Relaxed structures from a DFT study of Ga on W's site in free-standing monolayer 2H-WS2

They can include metastable forms and reference structures, such as a clean host or a free molecule. Learned potentials proposed many of the starting structures, and made any amorphous part.

A slab (GaS72W35, charge -2, net moment 1 μB), relaxed in rev-vdW-DF2:
108
Lattice="19.0394 0 0 -9.5197 16.4886 0 0 0 19" pbc="T T F"
S 3.188 1.843 7.931
S 6.356 1.831 7.928
S 9.526 1.829 7.926
S 12.703 1.826 7.927
S -1.583 4.641 7.904
S 1.599 4.631 7.91
S 4.764 4.591 7.927
S 7.938 4.579 7.927
S 11.114 4.576 7.928
S 14.29 4.574 7.927
S -3.173 7.343 7.924
S 3.173 7.345 7.92
S 6.347 7.328 7.926
S 9.523 7.325 7.927
S 12.699 7.324 7.925
S 0.002 7.354 7.923
S -4.754 10.075 7.922
S -1.587 10.083 7.921
S 1.578 10.081 7.921
S 4.745 10.068 7.92
S 7.925 10.068 7.927
S 11.112 10.069 7.928
S -6.327 12.809 7.912
S -3.168 12.822 7.926
S -0.006 12.821 7.921
S 3.152 12.81 7.923
S 6.308 12.788 7.91
S 9.519 12.806 7.93
S 4.706 15.539 7.904
S -4.735 15.564 7.911
S -1.582 15.568 7.922
S 1.574 15.565 7.924
S 15.906 1.809 7.955
S 0.013 1.92 7.954
S 7.86 15.517 7.95
S -7.907 15.557 7.95
W 3.245 0.012 9.498
W 7.942 2.746 9.5
W 11.114 2.741 9.5
W 14.293 2.74 9.5
W 1.646 2.832 9.5
W 4.769 2.755 9.5
W -1.574 2.86 9.501
W -3.167 5.517 9.5
W 0.005 5.531 9.5
W 3.172 5.528 9.5
W 6.351 5.499 9.5
W 9.525 5.493 9.5
W 12.704 5.493 9.5
W -4.758 8.249 9.5
W 4.755 8.247 9.5
W 7.933 8.239 9.5
W 11.113 8.237 9.5
W -1.586 8.26 9.5
W 1.588 8.259 9.5
W -6.329 10.991 9.5
W -3.169 10.99 9.5
W -0.005 10.995 9.5
W 3.161 10.983 9.5
W 6.319 10.978 9.5
W 9.518 10.981 9.5
W 7.891 13.649 9.499
W -4.753 13.737 9.499
W -1.582 13.738 9.5
W 1.573 13.732 9.5
W 4.732 13.719 9.5
W 11.131 13.673 9.499
W 6.257 16.42 9.499
Ga -9.507 16.482 9.496
W -3.162 16.475 9.5
W -0.003 16.484 9.5
W 3.157 16.474 9.5
S 15.906 1.808 11.045
S 0.012 1.922 11.048
S 7.864 15.519 11.044
S -7.909 15.56 11.044
S 3.188 1.842 11.068
S 6.355 1.831 11.072
S 9.526 1.829 11.075
S 12.703 1.826 11.074
S -1.583 4.642 11.096
S 1.599 4.631 11.09
S 4.763 4.591 11.073
S 7.938 4.579 11.074
S 11.114 4.576 11.072
S 14.29 4.574 11.073
S -3.173 7.343 11.076
S 3.173 7.345 11.08
S 6.347 7.328 11.074
S 9.523 7.325 11.074
S 12.699 7.324 11.075
S 0.002 7.354 11.077
S -4.754 10.076 11.077
S -1.587 10.083 11.08
S 1.578 10.081 11.079
S 4.746 10.068 11.08
S 7.926 10.068 11.073
S 11.112 10.07 11.072
S -6.328 12.809 11.087
S -3.169 12.822 11.073
S -0.006 12.821 11.08
S 3.152 12.81 11.077
S 6.309 12.789 11.089
S 9.518 12.807 11.068
S 4.708 15.539 11.095
S -4.736 15.564 11.088
S -1.583 15.568 11.078
S 1.574 15.565 11.076

A slab (GaS162W80, charge -2, net moment 1 μB), relaxed in r2SCAN+rVV10:
243
Lattice="28.5298 0 0 -14.2649 24.7075 0 0 0 19" pbc="T T F"
S 3.185 1.842 7.945
S 6.35 1.83 7.942
S 9.516 1.829 7.939
S 12.683 1.829 7.938
S 15.852 1.828 7.939
S 19.021 1.826 7.939
S 22.196 1.824 7.94
S -1.582 4.64 7.923
S 1.6 4.634 7.926
S 4.761 4.593 7.941
S 7.929 4.579 7.94
S 11.099 4.575 7.939
S 14.269 4.574 7.939
S 17.439 4.573 7.939
S 20.611 4.572 7.941
S 23.783 4.574 7.94
S -3.17 7.345 7.938
S 6.344 7.331 7.939
S 9.513 7.323 7.939
S 12.683 7.32 7.939
S 15.854 7.319 7.939
S 19.024 7.318 7.939
S 22.194 7.322 7.939
S 0.006 7.358 7.937
S 3.177 7.352 7.935
S -4.755 10.076 7.937
S -1.585 10.086 7.936
S 1.587 10.089 7.936
S 4.757 10.081 7.937
S 7.926 10.07 7.938
S 11.096 10.065 7.939
S 14.267 10.064 7.939
S 17.438 10.064 7.939
S 20.608 10.066 7.939
S -6.338 12.813 7.937
S -3.17 12.819 7.937
S -0.001 12.823 7.936
S 3.167 12.821 7.936
S 6.336 12.813 7.937
S 9.507 12.809 7.938
S 12.68 12.808 7.939
S 15.852 12.808 7.939
S 19.023 12.809 7.938
S 7.913 15.547 7.937
S 11.088 15.548 7.938
S -7.919 15.553 7.938
S -4.752 15.557 7.937
S -1.586 15.56 7.937
S 1.58 15.56 7.937
S 4.746 15.554 7.937
S 14.264 15.551 7.939
S 17.439 15.552 7.938
S -9.498 18.293 7.937
S -6.331 18.297 7.937
S -3.167 18.3 7.937
S -0.003 18.301 7.937
S 3.159 18.297 7.937
S 6.321 18.289 7.936
S 9.486 18.28 7.935
S 12.667 18.288 7.94
S 15.855 18.293 7.941
S -11.072 21.027 7.927
S -7.911 21.039 7.94
S -4.746 21.042 7.937
S -1.584 21.044 7.937
S 1.578 21.043 7.937
S 4.738 21.037 7.936
S 7.895 21.023 7.937
S 11.052 21.005 7.926
S 14.262 21.029 7.945
S -9.481 23.783 7.928
S -6.326 23.787 7.937
S -3.164 23.789 7.938
S -0.001 23.79 7.938
S 3.161 23.787 7.938
S 6.319 23.781 7.938
S 9.456 23.758 7.923
S 25.393 1.811 7.964
S 0.014 1.914 7.967
S 12.614 23.739 7.968
S -12.652 23.776 7.964
W 3.243 0.013 9.5
W 12.683 -0.002 9.501
W 7.934 2.747 9.5
W 11.1 2.744 9.501
W 14.268 2.744 9.501
W 17.437 2.742 9.501
W 20.608 2.739 9.501
W 23.785 2.74 9.5
W -1.574 2.849 9.5
W 1.639 2.83 9.5
W 4.764 2.757 9.5
W -3.167 5.518 9.5
W 0.008 5.535 9.5
W 3.173 5.532 9.5
W 6.346 5.502 9.501
W 9.514 5.492 9.501
W 12.684 5.49 9.501
W 15.854 5.488 9.501
W 19.024 5.488 9.501
W 22.197 5.491 9.5
W -4.756 8.249 9.5
W 7.929 8.242 9.501
W 11.098 8.236 9.501
W 14.268 8.234 9.501
W 17.439 8.234 9.501
W 20.609 8.235 9.501
W -1.584 8.263 9.5
W 1.592 8.267 9.501
W 4.761 8.256 9.501
W -6.339 10.986 9.501
W -3.17 10.993 9.501
W 0 10.999 9.501
W 3.171 10.997 9.501
W 6.341 10.988 9.501
W 9.51 10.981 9.501
W 12.682 10.979 9.501
W 15.853 10.978 9.501
W 19.023 10.98 9.501
W -7.921 13.725 9.5
W -4.754 13.73 9.501
W -1.586 13.734 9.501
W 1.582 13.734 9.501
W 4.75 13.729 9.501
W 7.92 13.722 9.501
W 11.092 13.72 9.501
W 14.265 13.722 9.501
W 17.439 13.723 9.5
W -9.502 16.465 9.5
W -6.334 16.469 9.5
W -3.168 16.472 9.501
W -0.003 16.473 9.501
W 3.162 16.47 9.501
W 6.327 16.463 9.501
W 9.495 16.457 9.501
W 12.674 16.46 9.5
W 15.853 16.463 9.5
W -11.075 19.21 9.5
W -7.913 19.207 9.5
W -4.748 19.213 9.5
W -1.584 19.215 9.501
W 1.578 19.214 9.501
W 4.74 19.208 9.501
W 7.902 19.195 9.501
W 11.061 19.193 9.5
W 14.26 19.203 9.5
W 6.317 21.948 9.501
W 9.475 21.934 9.5
W 12.634 21.873 9.5
W 15.875 21.892 9.5
W -9.496 21.954 9.5
W -6.325 21.957 9.5
W -3.164 21.958 9.501
W -0.002 21.959 9.501
W 3.159 21.956 9.501
W 11.011 24.646 9.5
Ga -14.241 24.694 9.5
W -7.908 24.693 9.5
W -4.745 24.704 9.5
W 1.582 24.704 9.501
W 4.743 24.702 9.501
W 7.902 24.691 9.5
S 25.394 1.811 11.036
S 0.013 1.914 11.031
S 12.614 23.739 11.031
S -12.653 23.777 11.034
S 3.184 1.842 11.055
S 6.35 1.83 11.059
S 9.516 1.829 11.062
S 12.683 1.829 11.063
S 15.852 1.828 11.063
S 19.021 1.826 11.063
S 22.196 1.824 11.061
S -1.582 4.639 11.077
S 1.6 4.633 11.074
S 4.76 4.593 11.06
S 7.929 4.578 11.062
S 11.099 4.575 11.062
S 14.268 4.574 11.063
S 17.439 4.573 11.063
S 20.611 4.572 11.061
S 23.784 4.573 11.061
S -3.17 7.344 11.063
S 6.344 7.331 11.063
S 9.513 7.322 11.063
S 12.683 7.32 11.063
S 15.854 7.319 11.063
S 19.024 7.318 11.063
S 22.194 7.321 11.062
S 0.006 7.358 11.064
S 3.177 7.352 11.066
S -4.755 10.076 11.064
S -1.585 10.086 11.065
S 1.587 10.089 11.065
S 4.757 10.081 11.065
S 7.926 10.07 11.063
S 11.096 10.065 11.063
S 14.267 10.064 11.063
S 17.438 10.064 11.063
S 20.608 10.066 11.063
S -6.338 12.814 11.064
S -3.17 12.819 11.064
S -0.001 12.823 11.065
S 3.167 12.821 11.065
S 6.336 12.813 11.064
S 9.508 12.809 11.063
S 12.68 12.808 11.062
S 15.852 12.809 11.062
S 19.023 12.809 11.063
S 7.913 15.548 11.064
S 11.088 15.548 11.062
S -7.919 15.553 11.063
S -4.752 15.557 11.064
S -1.586 15.56 11.065
S 1.58 15.56 11.065
S 4.746 15.554 11.065
S 14.264 15.552 11.061
S 17.439 15.552 11.062
S -9.498 18.293 11.064
S -6.332 18.297 11.064
S -3.167 18.3 11.064
S -0.004 18.301 11.065
S 3.159 18.297 11.065
S 6.321 18.289 11.065
S 9.487 18.28 11.066
S 12.668 18.288 11.06
S 15.855 18.294 11.059
S -11.072 21.028 11.072
S -7.911 21.039 11.06
S -4.747 21.042 11.064
S -1.584 21.044 11.064
S 1.578 21.043 11.064
S 4.738 21.037 11.065
S 7.896 21.024 11.064
S 11.052 21.005 11.074
S 14.262 21.029 11.055
S -9.482 23.782 11.072
S -6.326 23.787 11.064
S -3.164 23.789 11.063
S -0.001 23.79 11.064
S 3.161 23.787 11.064
S 6.319 23.781 11.063
S 9.456 23.758 11.077
